Relaxed structures from a DFT study of these cases:
- interstitial H in W2C (P-31m)
- a neutral C vacancy in W2C (P-31m); the lowest of the inequivalent C sites
- H trapped at a vacancy of C in W2C (P-31m); the lowest of the inequivalent C sites
- a neutral W vacancy in W2C (P-31m)
- H trapped at a vacancy of W in W2C (P-31m)
- H migration by the interstitial mechanism in W2C (P-31m)

They can include metastable forms, forms that only their symmetry keeps from distorting, and reference structures, such as a clean host or a free molecule. Many lattices were held, and may come from another functional. Learned potentials proposed many of the starting structures, and made any amorphous part.

A supercell (36 C, 1 H and 71 W atoms), relaxed in r2SCAN:
108
Lattice="-10.4679 0 -4.7484 -5.234 9.0655 4.7484 5.234 9.0655 -4.7484" pbc="T T T"
C -5.232 9.072 -9.473
W -6.142 10.599 -8.354
W -6.092 7.557 -8.318
W -3.485 9.058 -8.32
C -5.24 6.037 -7.114
C -2.604 10.561 -7.117
W -7.003 6.061 -5.931
W -4.363 7.556 -5.914
W -6.96 9.075 -5.935
W -1.786 9.05 -5.885
W -4.377 10.573 -5.929
W -6.975 12.088 -5.919
C -7.853 4.541 -4.755
C -0.001 9.072 -4.845
C -7.853 13.604 -4.761
C -2.636 4.509 -4.713
C -5.236 9.067 -4.739
C -2.621 13.608 -4.725
H 1.069 10.938 -4.495
W -6.115 1.604 -3.6
W -8.71 3.038 -3.559
W -11.361 4.545 -3.589
W -6.111 4.541 -3.574
W -0.874 4.527 -3.584
W -8.724 6.047 -3.57
W -3.502 6.044 -3.585
W 1.726 6.072 -3.604
W -0.882 7.547 -3.57
W -11.345 7.556 -3.592
W -6.115 7.56 -3.574
W -8.724 9.077 -3.583
W -3.463 9.068 -3.604
W 1.662 9.087 -3.603
W -0.82 10.52 -3.603
W -11.338 10.586 -3.583
W -6.114 10.575 -3.569
W -8.718 12.105 -3.565
W -3.503 12.105 -3.57
W -11.345 13.595 -3.569
W -6.108 13.593 -3.581
W -0.843 13.583 -3.606
W -8.735 15.11 -3.581
W -3.506 15.114 -3.572
W -6.102 16.637 -3.575
W -3.513 2.99 -3.492
W 1.811 12.213 -3.487
C -10.477 3.021 -2.39
C 0.002 3.023 -2.37
C 0.002 6.042 -2.376
C -10.475 6.057 -2.373
C -5.242 6.05 -2.37
C -13.078 7.56 -2.373
C -7.863 7.565 -2.375
C -2.627 7.561 -2.376
C 2.601 7.583 -2.414
C -13.078 10.575 -2.375
C -7.853 10.58 -2.37
C -2.593 10.582 -2.414
C 2.607 10.575 -2.387
C -10.471 12.092 -2.37
C -5.245 12.084 -2.366
C -0.004 12.083 -2.386
C -5.244 15.109 -2.383
C -7.854 16.615 -2.383
C -2.644 16.628 -2.368
C -2.663 1.486 -2.308
C -5.241 2.974 -2.308
W -6.999 3.044 -1.204
W -1.732 2.965 -1.187
W -9.57 4.532 -1.199
W -4.425 4.52 -1.186
W 0.874 4.541 -1.172
W -7 6.048 -1.178
W -12.206 6.064 -1.16
W -1.74 6.061 -1.184
W -9.613 7.575 -1.174
W -4.363 7.565 -1.172
W 0.883 7.564 -1.185
W -12.194 9.066 -1.174
W -6.991 9.065 -1.157
W -1.75 9.084 -1.185
W -9.607 10.566 -1.182
W -4.342 10.568 -1.182
W 0.869 10.579 -1.186
W -12.215 12.081 -1.157
W -6.99 12.103 -1.173
W -1.754 12.113 -1.186
W -9.585 13.601 -1.173
W -4.369 13.602 -1.165
W 0.864 13.606 -1.171
W -6.996 15.088 -1.183
W -1.748 15.099 -1.181
W -4.361 16.581 -1.136
C -2.625 4.529 -0.085
C -10.453 9.1 0.047
C -5.234 9.073 -0.007
C -0.003 9.069 -0.003
C -2.623 13.602 0.009
W -8.646 9.11 1.148
W -3.476 6.036 1.159
W -6.106 7.579 1.189
W -3.494 9.071 1.178
W -6.105 10.581 1.174
W -3.489 12.087 1.175
C -5.238 6.04 2.358
W -4.383 7.581 3.549
W -6.956 9.064 3.545
W -4.356 10.565 3.57

A supercell (36 C, 1 H and 71 W atoms), relaxed in r2SCAN:
108
Lattice="-10.4679 0 -4.7484 -5.234 9.0655 4.7484 5.234 9.0655 -4.7484" pbc="T T T"
C -5.228 9.069 -9.474
W -6.098 7.56 -8.311
W -3.483 9.057 -8.315
W -6.139 10.579 -8.34
C -5.235 6.037 -7.115
C -2.601 10.559 -7.114
W -6.994 6.05 -5.929
W -4.356 7.557 -5.915
W -6.965 9.071 -5.928
W -1.768 9.057 -5.878
W -4.372 10.568 -5.928
W -6.968 12.087 -5.905
C 0.041 9.135 -4.851
C -7.856 4.536 -4.755
C -7.847 13.603 -4.757
C -2.63 4.508 -4.721
C -10.465 9.07 -4.748
C -5.233 9.062 -4.735
C -2.615 13.604 -4.726
W -6.118 1.593 -3.611
W -8.714 3.031 -3.563
W -11.347 4.541 -3.585
W -6.11 4.545 -3.578
W -0.875 4.522 -3.577
W -8.724 6.044 -3.572
W -3.495 6.035 -3.578
W 1.73 6.06 -3.596
W -6.103 7.547 -3.57
W -11.337 7.559 -3.582
W -0.869 7.559 -3.57
W -8.72 9.066 -3.578
W -3.467 9.061 -3.597
W 1.688 9.085 -3.603
W -0.825 10.537 -3.603
W -11.34 10.579 -3.578
W -6.111 10.578 -3.573
W -8.713 12.103 -3.561
W -3.487 12.097 -3.563
W -11.336 13.594 -3.573
W -6.108 13.596 -3.571
W -0.85 13.57 -3.593
W -8.723 15.106 -3.571
W -3.498 15.109 -3.567
W -6.096 16.636 -3.573
W -3.508 2.988 -3.512
W 1.775 12.137 -3.538
C -10.476 3.018 -2.385
C -0.011 3.02 -2.357
C -10.469 6.047 -2.371
C -5.229 6.033 -2.358
C 0.002 6.043 -2.379
C -13.08 7.554 -2.371
C -7.855 7.554 -2.372
C -2.617 7.556 -2.379
C 2.604 7.574 -2.401
C -13.082 10.571 -2.372
C -7.848 10.575 -2.372
C -2.592 10.574 -2.401
C 2.61 10.578 -2.375
C -10.469 12.088 -2.372
C -5.237 12.083 -2.367
C 0.008 12.082 -2.375
C -5.236 15.114 -2.375
C -7.844 16.619 -2.375
C -2.639 16.624 -2.366
C -2.648 1.467 -2.345
C -5.253 2.972 -2.343
W -6.998 3.042 -1.205
W -1.787 2.951 -1.179
W -9.57 4.527 -1.186
W -4.401 4.464 -1.18
W 0.866 4.533 -1.17
W -6.985 6.046 -1.171
W -12.204 6.057 -1.159
W -1.72 6.085 -1.171
W -4.357 7.55 -1.17
W -9.605 7.561 -1.173
W 0.882 7.565 -1.183
W -12.201 9.06 -1.173
W -6.98 9.059 -1.162
W -1.74 9.078 -1.183
W -9.602 10.564 -1.185
W -4.347 10.566 -1.18
W 0.88 10.587 -1.173
W -12.215 12.082 -1.162
W -6.981 12.095 -1.173
W -1.745 12.101 -1.18
W -9.586 13.599 -1.173
W -4.36 13.603 -1.167
W 0.867 13.607 -1.155
W -6.987 15.092 -1.178
W -1.746 15.094 -1.18
W -4.356 16.595 -1.129
H -3.757 2.514 -0.459
C -2.601 4.56 -0.051
C -10.452 9.092 0.036
C -5.227 9.062 -0.007
C -2.619 13.597 0.014
W -8.645 9.095 1.138
W -3.478 6.041 1.164
W -6.102 7.566 1.186
W -3.487 9.064 1.176
W -6.092 10.578 1.17
W -3.497 12.085 1.178
C -5.232 6.034 2.363
W -6.949 9.057 3.542
W -4.378 7.573 3.562
W -4.356 10.572 3.578
